Relaxed structures: In0.5Al0.5As/In0.5Ga0.5As on In0.5Al0.5As(001)

Each layer is strained to the substrate's lattice, and an alloy is one quasirandom cell.

Bulk In0.5Ga0.5As, strained in its (001) plane (16 As, 8 Ga and 8 In atoms), relaxed in r2SCAN+rVV10:
32
Lattice="8.3099 0 0 0 8.3099 0 0 0 11.7168" pbc="T T T"
Ga 4.186 4.186 0.678
Ga 8.273 4.193 0.665
Ga 4.194 8.273 0.692
In 8.275 8.276 0.682
As 2.073 4.157 1.97
As 2.186 0.004 2.083
As 6.23 4.256 2.085
As 6.126 8.205 2.199
In 2.12 2.119 3.609
In 6.195 2.113 3.616
In 2.113 6.196 3.603
Ga 6.192 6.192 3.604
As 8.201 6.231 5.004
As 0.005 2.073 5.126
As 4.261 6.126 5.126
As 4.156 2.186 5.248
Ga 4.195 4.195 6.648
In 8.275 4.193 6.637
In 4.191 8.274 6.649
In 8.269 8.267 6.643
As 2.182 4.262 8.054
As 6.13 4.158 8.167
As 2.074 8.201 8.17
As 6.231 0.004 8.282
In 2.111 2.112 9.571
Ga 6.195 2.115 9.587
Ga 2.116 6.194 9.562
Ga 6.201 6.201 9.574
As 0.003 6.129 10.877
As 8.205 2.183 10.984
As 4.159 6.229 10.985
As 4.258 2.074 11.091

A superlattice of the two layers (12 Al, 48 As, 12 Ga and 24 In atoms), relaxed in r2SCAN:
96
Lattice="8.3099 0 0 0 8.3099 0 0 0 35.1567" pbc="T T T"
Al 4.186 4.185 0.685
Al 8.272 4.188 0.66
Al 4.19 8.275 0.68
In 8.269 8.271 0.696
As 2.069 4.185 1.961
As 6.234 4.252 2.081
As 2.189 8.293 2.08
As 6.111 8.216 2.201
In 2.116 2.122 3.588
In 6.198 2.116 3.623
In 2.113 6.198 3.629
Al 6.199 6.197 3.601
As 8.196 6.231 5.015
As 0.011 2.076 5.126
As 4.275 6.117 5.13
As 4.147 2.186 5.242
Al 4.186 4.187 6.647
In 8.272 4.19 6.649
In 4.189 8.274 6.644
In 8.27 8.272 6.647
As 2.183 4.271 8.061
As 6.117 4.157 8.175
As 2.075 8.204 8.174
As 6.229 0.003 8.287
In 2.113 2.114 9.575
Al 6.199 2.111 9.58
Al 2.11 6.202 9.568
Al 6.2 6.204 9.574
As 0.001 6.115 10.871
As 8.201 2.19 10.984
As 4.155 6.236 10.987
As 4.268 2.073 11.098
Al 4.182 4.186 12.388
Al 8.276 4.188 12.397
Al 4.186 8.278 12.415
In 8.274 8.274 12.383
As 2.084 4.149 13.683
As 2.169 0.012 13.798
As 6.217 4.275 13.793
As 6.135 8.199 13.91
In 2.116 2.119 15.345
In 6.203 2.116 15.307
In 2.11 6.198 15.31
Al 6.202 6.199 15.333
As 8.218 6.145 16.737
As 4.249 6.217 16.841
As 8.294 2.17 16.856
As 4.183 2.083 16.959
Ga 8.274 4.194 18.232
Ga 4.185 4.186 18.257
Ga 4.195 8.269 18.262
In 8.278 8.275 18.276
As 2.071 4.181 19.548
As 6.233 4.236 19.663
As 2.193 8.296 19.664
As 6.122 8.216 19.781
In 2.123 2.123 21.17
In 6.198 2.11 21.211
In 2.112 6.197 21.203
Ga 6.191 6.186 21.174
As 8.193 6.23 22.587
As 0.016 2.071 22.706
As 4.268 6.124 22.71
As 4.15 2.188 22.827
Ga 4.198 4.194 24.232
In 8.277 4.19 24.218
In 4.192 8.276 24.228
In 8.268 8.266 24.225
As 2.184 4.261 25.637
As 2.074 8.199 25.75
As 6.132 4.157 25.751
As 6.231 0.005 25.864
Ga 2.118 6.193 27.144
In 2.112 2.109 27.151
Ga 6.195 2.114 27.172
Ga 6.203 6.202 27.158
As 0.006 6.124 28.46
As 8.206 2.188 28.567
As 4.159 6.232 28.57
As 4.258 2.069 28.675
Ga 4.183 4.184 29.972
Ga 8.273 4.193 29.975
Ga 4.195 8.271 30.004
In 8.28 8.277 29.968
As 2.083 4.149 31.277
As 2.172 0.011 31.384
As 6.215 4.262 31.386
As 6.148 8.198 31.495
In 2.119 2.116 32.929
In 6.199 2.109 32.899
In 2.109 6.2 32.895
Ga 6.191 6.194 32.916
As 8.213 6.135 34.322
As 8.295 2.171 34.442
As 4.242 6.218 34.436
As 4.179 2.084 34.556
